Relaxed surfaces of SnTaS2 (P63/mmc)

Miller indices refer to the conventional cell with roughly a = 3.3 Å, c = 35.0 Å. A slab's termination, or an adsorbate's site, needn't be the most stable one. Unless it was free, the lattice is the bulk crystal's, which may come from another functional.

A (0001) slab (8 S, 4 Sn and 4 Ta atoms), relaxed in r2SCAN with the first 11 atoms held:
16
Lattice="3.3278 0 0 -1.6639 2.8819 0 0 0 47.158" pbc="T T F"
Sn 0 0 13.386
S 0 0 16.22
Ta 0 1.921 17.771
S 0 0 19.322
Sn 0 0 22.16
S 0 0 24.998
Ta 0 1.921 26.549
S 0 0 28.1
Sn 0 0 30.934
S 0 0 33.768
Ta 1.664 0.961 35.319
S 0 0 7.481
Ta 1.664 0.961 9.014
S 0 0 10.575
S 0 0 36.864
Sn 0 0 39.493
